Relaxed structures: Fm-3m ScS(100) on Pnma ZrGe(010)

6 cells of ScS(100) on 2 of ZrGe(010), with [011] along [100]; the film is strained by −2.2% and −3.8% in the plane and +0.9% along its normal. The learned potential PET-MAD placed the film on the substrate, for up to three pairs of terminations. DFT then relaxed up to 6 Å on each side of the interface, with the rest of the substrate held and the rest of the film rigid, and the same atoms of each slab alone.

The interface (24 Ge, 30 S, 30 Sc and 24 Zr atoms), relaxed in r2SCAN+rVV10:
108
Lattice="0 7.0806 0 -10.7985 0 0 0 0 38.4" pbc="T T F"
Ge -10.231 3.267 7.648
Ge -4.832 3.267 7.648
Ge -8.663 6.808 7.643
Ge -3.264 6.808 7.643
Zr -7.518 2.315 7.929
Zr -2.119 2.315 7.929
Zr -5.982 5.848 7.927
Zr -0.583 5.848 7.927
Ge -7.294 0.321 9.73
Ge -1.894 0.321 9.73
Zr -10.1 1.257 9.679
Zr -4.701 1.257 9.679
Ge -6.204 3.861 9.734
Ge -0.804 3.861 9.734
Zr -8.797 4.797 9.681
Zr -3.398 4.797 9.681
Ge -9.976 3.203 11.645
Ge -4.576 3.203 11.645
Ge -8.918 6.746 11.646
Ge -3.518 6.746 11.646
Zr -7.396 2.284 11.657
Zr -1.997 2.284 11.657
Zr -6.1 5.828 11.658
Zr -0.701 5.828 11.658
Ge -7.282 0.343 13.618
Ge -1.887 0.323 13.609
Zr -4.696 1.242 13.598
Zr -10.112 1.257 13.589
Ge -6.21 3.863 13.607
Ge -0.815 3.883 13.617
Zr -8.784 4.797 13.588
Zr -3.401 4.782 13.598
Ge -9.99 3.223 15.519
Ge -8.906 6.763 15.519
Zr -7.411 2.309 15.58
Zr -2.022 2.284 15.551
Ge -4.596 3.192 15.555
Zr -6.075 5.824 15.55
Zr -0.686 5.849 15.579
Ge -3.502 6.732 15.555
Zr -10.1 1.285 17.428
Zr -8.795 4.825 17.428
Ge -7.423 0.279 17.51
Ge -2.047 0.371 17.529
Zr -4.803 1.233 17.481
Ge -0.673 3.819 17.51
Ge -6.05 3.911 17.529
Zr -3.293 4.772 17.48
Sc -7.6 2.75 19.429
Sc -0.495 6.291 19.429
S -9.561 1.136 20.096
S -5.767 1.149 20.089
S -9.332 4.676 20.096
S -2.328 4.689 20.088
Sc -0.443 2.999 20.17
Sc -7.651 6.539 20.17
Sc -4.109 2.967 20.256
Sc -3.985 6.508 20.255
S -2.183 1.185 20.362
S -5.911 4.725 20.362
Sc -9.47 1.177 22.73
Sc -5.843 1.171 22.732
Sc -9.423 4.717 22.73
Sc -2.251 4.711 22.731
S -7.654 2.934 22.769
S -4.049 2.948 22.833
S -0.438 2.965 22.805
S -7.656 6.505 22.805
S -4.045 6.489 22.833
S -0.44 6.474 22.769
Sc -2.233 1.185 22.861
Sc -5.861 4.726 22.861
S -9.446 1.171 25.433
S -5.847 1.171 25.433
S -2.247 1.171 25.433
Sc -7.646 2.942 25.433
Sc -4.047 2.942 25.433
Sc -0.447 2.942 25.433
S -9.446 4.712 25.433
S -5.847 4.712 25.433
S -2.247 4.712 25.433
Sc -7.646 6.482 25.433
Sc -4.047 6.482 25.433
Sc -0.447 6.482 25.433
S -7.647 2.936 27.983
S -4.048 2.936 27.983
S -0.448 2.936 27.983
S -7.647 6.477 27.983
S -4.048 6.477 27.983
S -0.448 6.477 27.983
Sc -9.446 1.166 28.102
Sc -5.846 1.166 28.102
Sc -2.247 1.166 28.102
Sc -9.446 4.707 28.102
Sc -5.846 4.707 28.102
Sc -2.247 4.707 28.102
Sc -7.647 2.936 30.452
Sc -4.048 2.936 30.452
Sc -0.448 2.936 30.452
Sc -7.647 6.476 30.452
Sc -4.048 6.476 30.452
Sc -0.448 6.476 30.452
S -9.447 1.166 30.821
S -5.848 1.166 30.821
S -2.248 1.166 30.821
S -9.447 4.706 30.821
S -5.848 4.706 30.821
S -2.248 4.706 30.821

The slab of Pnma ZrGe(010) alone (24 Ge and 24 Zr atoms), relaxed in r2SCAN+rVV10:
48
Lattice="0 7.0806 0 -10.7985 0 0 0 0 23.04" pbc="T T F"
Ge -10.231 3.267 6.55
Ge -4.832 3.267 6.55
Ge -8.663 6.808 6.544
Ge -3.264 6.808 6.544
Zr -7.518 2.315 6.83
Zr -2.119 2.315 6.83
Zr -5.982 5.848 6.828
Zr -0.583 5.848 6.828
Ge -7.294 0.321 8.631
Ge -1.894 0.321 8.631
Zr -10.1 1.257 8.58
Zr -4.701 1.257 8.58
Ge -6.204 3.861 8.635
Ge -0.804 3.861 8.635
Zr -8.797 4.797 8.582
Zr -3.398 4.797 8.582
Ge -9.976 3.203 10.546
Ge -4.576 3.203 10.546
Ge -8.918 6.746 10.547
Ge -3.518 6.746 10.547
Zr -7.396 2.284 10.558
Zr -1.997 2.284 10.558
Zr -6.1 5.828 10.559
Zr -0.701 5.828 10.559
Ge -7.287 0.324 12.521
Ge -1.887 0.324 12.521
Zr -10.107 1.244 12.497
Zr -4.708 1.244 12.497
Ge -6.212 3.864 12.52
Ge -0.812 3.864 12.52
Zr -8.791 4.784 12.497
Zr -3.391 4.784 12.496
Ge -9.993 3.208 14.422
Ge -4.593 3.208 14.422
Ge -8.905 6.748 14.423
Ge -3.505 6.748 14.423
Zr -7.409 2.277 14.505
Zr -2.01 2.277 14.505
Zr -6.088 5.816 14.506
Zr -0.689 5.816 14.505
Zr -10.222 1.219 16.226
Zr -4.822 1.219 16.227
Zr -8.676 4.759 16.226
Zr -3.277 4.759 16.227
Ge -7.537 0.283 16.514
Ge -2.137 0.283 16.515
Ge -5.962 3.823 16.515
Ge -0.562 3.823 16.515

The strained slab of Fm-3m ScS(100) alone (30 S and 30 Sc atoms), relaxed in r2SCAN+rVV10:
60
Lattice="0 7.0806 0 -10.7985 0 0 0 0 24" pbc="T T F"
S -9.445 1.211 6.577
S -5.845 1.211 6.577
S -2.246 1.211 6.576
S -9.445 4.752 6.577
S -5.845 4.752 6.577
S -2.246 4.752 6.577
Sc -7.645 2.981 6.994
Sc -4.045 2.981 6.994
Sc -0.446 2.981 6.994
Sc -7.645 6.522 6.994
Sc -4.045 6.522 6.994
Sc -0.446 6.522 6.994
Sc -9.444 1.212 9.305
Sc -5.845 1.212 9.305
Sc -2.245 1.212 9.305
Sc -9.444 4.752 9.305
Sc -5.845 4.752 9.305
Sc -2.245 4.752 9.305
S -7.645 2.982 9.461
S -4.045 2.982 9.461
S -0.446 2.982 9.461
S -7.645 6.523 9.461
S -4.045 6.523 9.461
S -0.446 6.523 9.461
S -9.444 1.215 12.005
S -5.845 1.215 12.005
S -2.245 1.215 12.005
Sc -7.645 2.985 12.005
Sc -4.045 2.985 12.005
Sc -0.446 2.985 12.005
S -9.444 4.755 12.005
S -5.845 4.755 12.005
S -2.245 4.755 12.005
Sc -7.645 6.525 12.005
Sc -4.045 6.525 12.005
Sc -0.446 6.525 12.005
S -7.646 2.98 14.556
S -4.046 2.98 14.556
S -0.447 2.98 14.556
S -7.646 6.52 14.556
S -4.046 6.52 14.556
S -0.447 6.52 14.556
Sc -9.444 1.21 14.675
Sc -5.845 1.21 14.675
Sc -2.245 1.21 14.675
Sc -9.444 4.75 14.675
Sc -5.845 4.75 14.675
Sc -2.245 4.75 14.675
Sc -7.646 2.979 17.025
Sc -4.046 2.979 17.025
Sc -0.447 2.979 17.025
Sc -7.646 6.519 17.025
Sc -4.046 6.519 17.025
Sc -0.447 6.519 17.025
S -9.446 1.209 17.394
S -5.846 1.209 17.394
S -2.247 1.209 17.394
S -9.446 4.75 17.394
S -5.846 4.75 17.394
S -2.247 4.75 17.394

The interface (24 Ge, 30 S, 30 Sc and 24 Zr atoms), relaxed in r2SCAN+rVV10:
108
Lattice="0 7.0806 0 -10.7985 0 0 0 0 38.4" pbc="T T F"
Ge -8.774 6.608 6.862
Ge -3.375 6.608 6.862
Zr -6.034 5.914 7.189
Zr -0.635 5.914 7.189
Ge -7.362 0.561 8.689
Ge -1.963 0.561 8.689
Ge -6.121 3.722 8.671
Ge -0.722 3.722 8.671
Zr -10.103 1.208 8.926
Zr -4.704 1.208 8.926
Zr -8.734 4.778 8.963
Zr -3.335 4.778 8.963
Zr -6.103 5.814 10.739
Zr -0.704 5.814 10.739
Zr -7.407 2.303 10.787
Zr -2.008 2.303 10.787
Ge -10.003 3.218 10.79
Ge -4.604 3.218 10.79
Ge -8.888 6.744 10.808
Ge -3.489 6.744 10.808
Ge -7.278 0.342 12.727
Ge -1.878 0.342 12.727
Zr -10.092 1.25 12.727
Zr -4.693 1.25 12.727
Ge -6.22 3.882 12.727
Ge -0.821 3.882 12.727
Zr -8.805 4.79 12.727
Zr -3.406 4.79 12.727
Ge -4.574 3.217 14.645
Zr -7.372 2.261 14.695
Zr -1.966 2.259 14.699
Ge -9.975 3.211 14.671
Zr -0.696 5.84 14.689
Zr -6.099 5.853 14.68
Ge -8.891 6.766 14.707
Ge -3.477 6.762 14.674
Zr -4.714 1.244 16.509
Zr -3.337 4.765 16.522
Zr -10.109 1.273 16.583
Zr -8.761 4.754 16.557
Ge -6.148 4.048 16.69
Ge -7.315 0.206 16.826
Ge -1.905 0.188 16.833
Ge -0.718 4.042 16.757
Zr -7.311 2.342 18.419
Zr -2.067 2.334 18.386
Ge -4.645 3.15 18.425
Ge -10.059 3.083 18.633
S -2.835 2.08 20.94
S -6.515 5.614 20.895
S -2.886 5.615 20.916
S -6.58 2.08 20.968
Sc -4.711 3.845 21.036
S -10.11 5.669 20.96
Sc -4.71 0.318 21.054
Sc -0.985 3.848 21.098
Sc -8.408 3.873 21.11
Sc -8.323 0.273 21.176
Sc -1.082 0.289 21.162
S -10.093 2.014 21.267
S -4.702 0.322 23.633
Sc -6.508 2.087 23.591
Sc -2.899 2.088 23.57
S -4.702 3.845 23.649
Sc -10.102 5.621 23.624
Sc -6.474 5.62 23.571
Sc -2.93 5.618 23.583
S -8.286 0.297 23.709
S -1.118 0.3 23.703
Sc -10.097 2.076 23.741
S -8.292 3.862 23.69
S -1.11 3.858 23.685
Sc -8.301 0.316 26.284
Sc -4.702 0.316 26.284
Sc -1.102 0.316 26.284
S -10.101 2.086 26.284
S -6.502 2.086 26.284
S -2.902 2.086 26.284
Sc -8.301 3.856 26.284
Sc -4.702 3.856 26.284
Sc -1.102 3.856 26.284
S -10.101 5.626 26.284
S -6.502 5.626 26.284
S -2.902 5.626 26.284
S -8.302 0.311 28.835
S -4.703 0.311 28.835
S -1.103 0.311 28.835
S -8.302 3.851 28.835
S -4.703 3.851 28.835
S -1.103 3.851 28.835
Sc -10.101 2.081 28.954
Sc -6.501 2.081 28.954
Sc -2.902 2.081 28.954
Sc -10.101 5.621 28.954
Sc -6.501 5.621 28.954
Sc -2.902 5.621 28.954
Sc -8.302 0.31 31.304
Sc -4.703 0.31 31.304
Sc -1.103 0.31 31.304
Sc -8.302 3.85 31.304
Sc -4.703 3.85 31.304
Sc -1.103 3.85 31.304
S -10.102 2.081 31.673
S -6.503 2.081 31.673
S -2.903 2.081 31.673
S -10.102 5.621 31.673
S -6.503 5.621 31.673
S -2.903 5.621 31.673

The slab of Pnma ZrGe(010) alone (24 Ge and 24 Zr atoms), relaxed in r2SCAN+rVV10:
48
Lattice="0 7.0806 0 -10.7985 0 0 0 0 25.6" pbc="T T F"
Ge -8.774 6.608 6.935
Ge -3.375 6.608 6.935
Zr -6.034 5.914 7.262
Zr -0.635 5.914 7.262
Ge -6.121 3.722 8.744
Ge -0.722 3.722 8.744
Ge -7.362 0.561 8.762
Ge -1.963 0.561 8.762
Zr -10.103 1.208 8.999
Zr -4.704 1.208 8.999
Zr -8.734 4.778 9.036
Zr -3.335 4.778 9.036
Zr -6.103 5.814 10.812
Zr -0.704 5.814 10.812
Zr -7.407 2.303 10.86
Zr -2.008 2.303 10.86
Ge -10.003 3.218 10.863
Ge -4.604 3.218 10.863
Ge -8.888 6.744 10.881
Ge -3.489 6.744 10.881
Ge -7.278 0.342 12.8
Ge -1.878 0.342 12.8
Zr -10.092 1.25 12.8
Zr -4.693 1.25 12.8
Ge -6.22 3.882 12.8
Ge -0.821 3.882 12.8
Zr -8.805 4.79 12.8
Zr -3.406 4.79 12.8
Ge -9.996 3.219 14.723
Ge -4.597 3.219 14.723
Zr -7.383 2.272 14.771
Zr -1.984 2.272 14.771
Zr -6.102 5.829 14.762
Zr -0.703 5.829 14.762
Ge -8.891 6.749 14.771
Ge -3.492 6.749 14.771
Zr -10.134 1.271 16.592
Zr -4.735 1.271 16.592
Zr -8.772 4.724 16.64
Zr -3.372 4.724 16.64
Ge -7.338 0.207 16.853
Ge -1.939 0.207 16.853
Ge -6.13 4.071 16.854
Ge -0.731 4.072 16.855
Zr -7.452 2.349 18.387
Zr -2.052 2.349 18.387
Ge -10.104 3.07 18.684
Ge -4.705 3.07 18.684
